Relaxed structures: amorphous Si73Al27 oxynitride with 44% N

A learned potential made each cell by melting and quenching, and DFT then relaxed it at 0 K.

A cell of the glass, with its volume free (Al11N27O34Si29), relaxed in r2SCAN+rVV10:
101
Lattice="10.4483 0 0 0 10.4483 0 0 0 10.4483" pbc="T T T"
O 1.063 4.452 0.142
Al 8.887 8.585 0.063
N 6.878 8.283 0.338
N 8.608 10.437 0.263
N 9.053 3.237 0.506
Si 9.344 1.436 0.566
N 4.41 9.37 0.632
O 6.366 3.374 0.71
O 3.243 2.754 0.767
Al 6.878 10.368 0.824
N 4.679 6.161 0.871
Si 2.989 8.655 0.949
Si 0.129 3.785 1.304
N 7.644 5.772 1.318
Si 6.319 6.867 1.348
Si 7.638 4.078 1.481
N 9.717 8.002 1.582
N 0.915 2.39 2.135
Si 2.643 2.316 2.214
Al 9.184 6.395 2.232
N 6.37 0.738 2.314
O 10.173 4.953 2.299
Al 3.929 5.187 2.34
N 2.13 8.85 2.344
O 9.036 1.51 2.435
Si 0.425 8.599 2.621
O 2.5 6.021 2.8
O 6.213 7.575 2.815
N 3.276 0.918 2.888
O 0.21 10.176 3.044
Si 4.983 0.571 3.235
Si 0.031 1.309 3.214
O 3.143 3.566 3.161
N 7.649 3.68 3.172
Al 7.321 1.853 3.432
O 5.225 4.956 3.445
Si 2.861 9.813 3.607
N 4.507 9.435 3.751
N 0.401 7.395 3.881
O 8.565 6.296 4.034
Si 1.755 6.354 4.182
Si 5.633 8.239 4.195
O 5.483 1.72 4.378
Si 8.077 4.695 4.483
N 0.308 1.615 4.923
Al 2.744 3.697 4.931
O 8.165 1.356 5.031
Si 5.321 5.277 5.004
Si 9.563 7.423 4.983
O 6.666 9.152 5.018
N 1.416 4.891 5.112
O 5.21 6.905 5.064
N 2.121 9.891 5.148
O 2.703 7.158 5.154
O 9.203 8.924 5.321
N 9.313 3.951 5.405
O 2.85 2.038 5.728
N 6.884 4.989 5.683
Al 7.945 10.043 5.722
Si 1.603 0.873 5.83
Si 9.392 2.283 5.768
Al 4.728 2.2 5.89
N 4.295 4.128 5.923
Si 0.094 4.916 6.126
Al 2.59 8.458 6.241
N 9.874 6.497 6.356
O 4.25 8.635 6.652
O 5.551 1.316 7.085
Si 6.927 5.712 7.24
O 6.785 7.349 7.187
O 7.866 0.109 7.38
O 1.194 0.651 7.401
O 9.521 2.324 7.361
Si 5.427 8.176 7.553
O 1.676 8.08 7.663
Al 4.25 4.391 7.851
N 0.178 4.773 8.016
Si 9.684 6.334 8.045
Si 6.477 0.479 8.094
O 5.681 5.274 8.088
O 8.272 5.435 8.179
N 5.82 9.471 8.53
Al 9.018 3.533 8.554
O 2.07 2.992 8.674
O 7.35 3.123 8.656
N 2.988 5.376 8.821
Si 1.194 0.628 9.032
N 4.639 2.978 8.986
Si 1.564 4.496 9.043
O 4.769 7.43 9.026
Si 1.114 8.107 9.149
N 9.93 7.492 9.206
O 2.754 0.803 9.521
Si 3.265 2.333 9.635
O 6.368 1.092 9.723
Si 6.163 2.776 9.657
O 0.837 9.628 9.662
O 0.167 1.574 9.909
Si 3.672 6.467 9.914
Si 5.429 8.716 9.961
N 2.347 7.547 10.283

A cell of the glass, with its volume free (Al11N27O34Si29), relaxed in r2SCAN+rVV10:
101
Lattice="10.595 0 0 0 10.595 0 0 0 10.595" pbc="T T T"
Si 5.925 2.592 0.017
O 6.101 6.735 0.298
O 8.693 8.07 0.25
Si 5.605 8.239 0.284
Si 8.129 9.611 0.418
Si 1.083 2.778 0.501
O 9.929 3.06 0.535
N 5.323 4.144 0.502
N 1.312 9.449 0.516
N 1.957 4.25 0.57
N 8.05 5.166 0.694
Si 9.185 6.54 0.747
N 9.153 0.269 0.959
N 6.534 9.477 0.975
Si 6.386 5.362 1.075
O 5.961 1.576 1.243
Si 8.689 1.904 1.218
Si 3.634 4.244 1.189
N 4.185 8.256 1.197
Si 1.002 7.836 1.335
Al 0.342 0.115 1.517
Si 2.863 9.355 1.494
N 1.147 1.722 1.747
Al 5.35 0.078 1.845
O 3.656 5.733 1.754
N 3.55 0.178 1.925
N 10.18 7.155 2.082
O 3.677 3.073 2.239
Si 3.541 7.153 2.461
N 2.147 8.109 2.534
Al 2.769 1.669 2.575
O 6.313 5.69 2.667
N 8.296 2.207 2.823
O 0.366 10.078 3.161
O 5.649 0.633 3.535
Si 6.901 1.668 3.699
Si 9.717 7.452 3.779
O 8.55 6.326 3.896
Si 6.944 6.381 3.99
N 3.824 6.751 4.129
O 8.78 8.796 4.115
O 6.27 3.026 4.298
O 6.238 7.812 4.288
O 2.893 1.646 4.409
O 1.819 4.349 4.417
O 0.29 1.726 4.503
Al 9.169 2.256 4.544
Si 0.537 0.061 4.621
O 4.18 9.396 4.601
Al 4.221 0.497 4.879
Si 3.008 5.397 4.881
O 0.34 7.322 4.876
N 7.798 0.867 4.99
Si 4.738 7.969 4.981
O 4.195 4.305 5.122
Al 1.666 2.764 5.202
Si 5.751 4.126 5.334
O 6.563 5.493 5.273
Si 8.471 9.822 5.365
O 1.816 10.174 5.547
N 8.935 3.48 5.814
N 10.048 10.17 5.893
N 5.077 1.074 6.385
N 2.45 6.033 6.368
Si 0.873 6.82 6.409
Si 6.707 0.61 6.492
O 4.862 7.844 6.615
N 7.294 9.581 6.592
Si 0.827 9.71 6.828
O 6.051 3.688 6.888
Si 10.127 4.01 6.884
N 10.363 5.673 6.913
N 0.814 2.823 6.952
Al 7.75 3.288 7.174
N 0.868 8.181 7.531
Al 4.85 2.469 7.631
O 3.554 3.654 7.591
N 7.368 1.588 7.705
Si 3.044 5.165 7.758
O 1.26 0.184 7.998
Si 0.704 1.708 8.249
Si 4.406 7.745 8.162
Al 7.332 8.718 8.184
Al 9.311 6.022 8.324
O 8.21 7.289 8.281
N 8.849 4.138 8.408
O 4.169 6.16 8.469
O 1.742 5.139 8.699
O 3.277 8.7 8.743
O 9.785 1.396 8.795
Si 8.225 1.202 9.044
O 5.716 8.385 9.093
O 5.141 2.111 9.313
Al 1.656 8.475 9.313
O 7.934 10.124 9.365
O 1.405 2.225 9.605
N 10.088 5.577 10.128
Si 8.907 4.116 10.161
Si 1.26 5.486 10.176
N 7.758 2.451 10.349
N 1.548 7.071 10.524

A cell of the glass, with its volume free (Al10N26O34Si29), relaxed in r2SCAN+rVV10:
99
Lattice="10.5397 0 0 0 10.5397 0 0 0 10.5397" pbc="T T T"
Si 1.241 5.883 0.119
N 4.515 1.265 0.233
N 5.646 6.535 0.337
Al 7.066 7.768 0.347
Si 4.44 7.7 0.438
N 1.042 9.215 0.379
O 6.991 0.748 0.537
Si 0.554 0.286 0.584
Si 2.953 1.983 0.563
O 5.493 9.051 0.616
O 2.725 5.451 0.653
Si 5.53 0.136 0.957
Al 5.248 3.134 1.019
N 8.883 5.208 0.956
N 9.515 0.603 1.11
O 1.751 1.151 1.275
Si 8.214 3.72 1.507
N 0.595 6.746 1.467
O 3.179 7.958 1.469
Si 1.546 8.185 1.617
N 3.547 3.131 1.672
N 8.374 7.829 1.694
O 6.654 3.679 1.787
Si 9.457 6.552 1.827
Si 2.754 4.534 2.037
O 5.276 0.047 2.576
O 1.268 4.228 2.706
N 9.184 3.035 2.779
Al 9.174 1.153 2.865
O 1.07 8.931 2.939
O 3.713 5.392 3.019
Al 8.058 8.695 3.234
Si 10.352 4.087 3.425
O 7.711 10.493 3.421
O 9.651 5.807 3.474
O 6.318 2.089 3.679
Si 6.165 0.495 3.854
O 10.424 0.557 3.883
Si 0.336 9.607 4.191
O 7.237 4.542 4.346
N 7.136 7.671 4.376
O 9.487 8.716 4.445
Si 3.666 5.967 4.503
O 2.595 7.193 4.459
Si 6.829 3.049 4.88
Si 6.86 6.099 4.852
N 10.511 4.236 5.114
O 5.541 0.07 5.289
Si 9.848 5.782 5.258
N 5.22 5.937 5.275
N 1.492 9.474 5.443
O 1.709 2.023 5.501
N 3.066 4.784 5.656
O 7.792 2.083 5.757
O 5.449 3.252 5.76
Si 1.77 7.783 5.767
Al 8.326 8.064 5.756
Al 1.506 3.68 5.924
N 8.266 6.096 6.087
N 0.294 6.879 6.135
Si 1.748 0.538 6.157
Si 4.752 4.588 6.259
O 3.262 0.581 6.725
Si 4.852 0.223 6.808
O 0.339 0.515 7.008
N 2.825 7.267 7.039
O 8.059 9.216 6.978
Si 2.928 5.578 7.301
Al 7.282 2.022 7.46
O 4.724 9.245 7.451
O 7.391 3.761 7.642
N 1.555 4.636 7.676
Si 7.913 5.285 7.696
N 5.609 1.346 7.824
N 4.389 4.977 7.88
Al 0.296 6.085 7.925
Si 3.462 8.464 8.086
O 0.074 2.768 8.245
Si 10.301 1.193 8.313
O 6.771 6.152 8.397
O 2.119 9.336 8.419
Si 8.511 9.475 8.49
N 9.324 5.319 8.583
O 10.049 8.947 8.617
N 8.609 0.789 8.701
Si 1.392 3.497 8.991
Al 4.583 2.249 9.062
N 1.116 6.931 9.328
Si 0.938 8.625 9.334
Al 5.514 5.392 9.369
N 2.731 2.581 9.46
O 3.859 7.769 9.467
O 0.602 0.742 9.579
O 7.625 8.806 9.607
O 5.431 3.65 9.878
Si 9.445 4.411 10.027
N 0.607 4.33 10.275
Si 8.431 1.26 10.482
N 8.555 2.971 10.477

A cell of the glass, with its volume free (Al11N27O34Si29), relaxed in r2SCAN+rVV10:
101
Lattice="10.5823 0 0 0 10.5823 0 0 0 10.5823" pbc="T T T"
O 7.995 2.705 0.013
O 1.989 10.306 0.234
Al 4.825 4.673 0.619
N 4.664 0.842 0.693
O 1.586 7.258 0.751
Al 10.495 7.77 0.77
O 3.95 8.586 0.77
O 7.353 5.154 0.868
Si 4.116 2.349 1.154
N 0.1 4.147 1.245
Al 3.492 10.167 1.247
O 0.25 1.467 1.33
Si 3.078 7.346 1.278
O 10.403 9.432 1.295
Si 0.912 10.568 1.45
Al 8.303 3.594 1.522
N 4.103 6.01 1.598
Al 7.627 6.871 1.611
N 5.268 3.361 1.835
N 9.437 6.904 1.929
Si 0.963 2.785 2.034
N 2.683 2.403 2.054
Si 10.185 5.472 2.429
N 7.735 2.25 2.57
O 7.014 9.835 2.622
N 2.202 10.477 2.736
O 6.128 7.476 2.815
O 3.128 7.707 2.987
Si 6.206 2.835 3.14
N 8.906 4.606 3.127
Si 4.552 6.703 3.082
Si 7.45 0.749 3.203
O 1.067 5.542 3.262
Si 2.408 1.537 3.552
N 0.949 2.427 3.727
Si 6.146 8.953 3.701
N 5.947 1.319 3.928
Al 2.716 9.171 4.039
N 4.565 9.585 4.043
O 8.708 0.242 4.186
O 6.332 4.129 4.159
N 4.731 6.352 4.674
Si 8.975 4.835 4.769
Si 4.834 0.487 4.915
Si 1.031 5.908 4.86
N 3.378 1.493 5.029
O 10.021 6.091 5.027
O 3.906 4.038 5.156
Si 5.333 4.879 5.204
O 2.014 7.1 5.286
N 6.973 8.952 5.254
O 1.641 9.822 5.297
Al 0.644 2.989 5.36
O 9.508 3.391 5.475
Si 8.284 10.028 5.54
O 1.304 4.596 5.933
O 7.922 5.257 5.877
Al 3.614 6.931 6.085
Si 3.96 2.781 6.164
O 0.258 1.495 6.332
O 5.575 2.532 6.266
O 7.763 0.869 6.406
Si 0.65 10.343 6.418
N 5.379 0.128 6.519
N 9.608 9.71 6.538
Al 9.07 2.079 6.61
O 4.443 8.317 6.559
Si 5.812 9.067 6.644
N 5.777 5.013 6.879
Si 6.313 1.424 7.175
Si 7.406 4.707 7.312
N 3.295 6.043 7.592
N 7.862 3.016 7.707
Al 1.589 5.522 7.708
O 0.103 6.506 7.658
N 3.651 3.358 7.759
O 6.732 8.653 7.929
Si 4.524 4.988 8.029
N 0.94 10.005 8.08
Si 9.817 9.903 8.295
N 8.019 5.774 8.541
O 9.159 0.886 8.703
Si 9.468 6.753 8.671
O 6.027 1.435 8.777
O 4.036 10.277 9.003
Al 2.322 0.066 9.099
Si 2.663 3.178 9.12
N 9.122 8.509 9.144
O 1.981 1.763 9.172
Si 8.653 2.467 9.192
O 9.961 3.452 9.217
N 1.653 4.533 9.269
N 5.429 5.133 9.521
Si 7.316 8.671 9.466
Si 5.32 0.324 9.777
Si 6.922 5.836 9.891
Si 0.216 4.524 10.118
O 10.138 6.103 10.074
O 6.654 9.994 10.102
O 3.691 3.359 10.458
N 7.045 7.403 10.522

A cell of the glass, with its volume free (Al10N26O34Si29), relaxed in r2SCAN+rVV10:
99
Lattice="10.4302 0 0 0 10.4302 0 0 0 10.4302" pbc="T T T"
Al 6.423 7.482 0.01
O 5.28 8.809 0.016
N 2.447 5.005 0.085
O 1.616 1.657 0.156
N 7.886 4.191 0.232
Si 2.913 0.737 0.321
O 6.782 0.933 0.36
N 4.343 1.614 0.597
Si 0.78 5.362 0.605
O 3.204 7.439 0.64
O 0.093 3.795 0.763
N 8.647 9.388 0.864
Si 4.017 8.746 1.05
O 5.096 4.073 1.187
O 2.854 9.878 1.246
Si 2.909 6.061 1.455
Al 1.325 2.679 1.564
O 6.962 6.997 1.634
Si 4.392 2.826 1.845
Al 5.694 5.565 1.858
N 1.33 5.998 2.092
O 2.879 2.974 2.326
O 4.674 8.795 2.5
Si 8.461 9.404 2.539
O 0.661 1.514 2.613
O 9.29 5.658 2.718
N 4.083 6.061 2.713
Si 7.898 6.46 2.915
O 5.532 2.613 3.111
N 8.662 0.467 3.271
N 6.755 5.297 3.383
Si 0.332 5.758 3.424
Al 7.01 1.382 3.485
N 8.441 8.051 3.504
O 6.096 10.415 3.726
Si 10.235 0.932 3.794
O 0.803 4.277 3.911
Si 4.801 9.53 3.926
O 2.605 8.025 3.988
Si 3.878 6.966 4.138
Si 6.329 3.88 4.155
O 0.559 9.812 4.178
N 7.514 2.742 4.504
N 3.412 0.041 4.577
O 0.249 6.822 4.623
N 5.102 8.041 4.824
Al 9.78 8.289 4.821
Si 2.084 9.341 4.818
N 10.272 2.091 5.086
Si 1.091 3.34 5.196
O 5.255 4.296 5.312
N 2.823 3.052 5.393
O 3.35 6.057 5.518
Si 3.601 1.486 5.611
Si 8.69 2.654 5.675
O 5.166 1.712 5.887
Si 3.806 4.439 6
O 8.784 4.208 6.14
N 9.363 9.191 6.335
Si 5.64 8.294 6.44
N 1.672 8.816 6.389
O 0.82 4.266 6.503
O 6.505 9.854 6.472
O 3.024 0.931 7.047
Al 6.381 1.187 6.983
N 8.127 1.747 7.008
Al 2.781 7.389 7.001
N 7.124 7.639 7.015
Si 7.928 9.186 7.182
Si 9.862 4.636 7.255
Si 0.353 9.461 7.338
N 4.295 8.41 7.438
O 3.908 4.678 7.613
N 9.547 6.248 7.61
N 0.348 0.713 7.756
Si 7.898 6.503 8.008
Al 3.978 10.107 7.991
N 1.911 6.213 8.116
Si 9.194 1.114 8.197
O 7.036 5.163 8.207
Al 1.83 1.537 8.428
O 5.398 0.755 8.495
O 2.128 3.227 8.565
O 9.815 3.752 8.623
Si 0.432 6.852 8.631
N 8.198 10.095 8.636
Si 2.634 4.75 8.748
N 0.221 8.53 8.761
O 2.871 0.142 9.239
O 5.852 3.11 9.229
O 7.888 7.413 9.45
Si 6.601 4.526 9.687
Si 5.609 1.657 9.899
N 9.136 1.655 9.864
Si 9.182 3.369 10.12
Al 9.454 8.129 10.136
N 10.323 6.478 10.22
Si 8.182 0.283 10.26
O 5.719 5.87 10.255
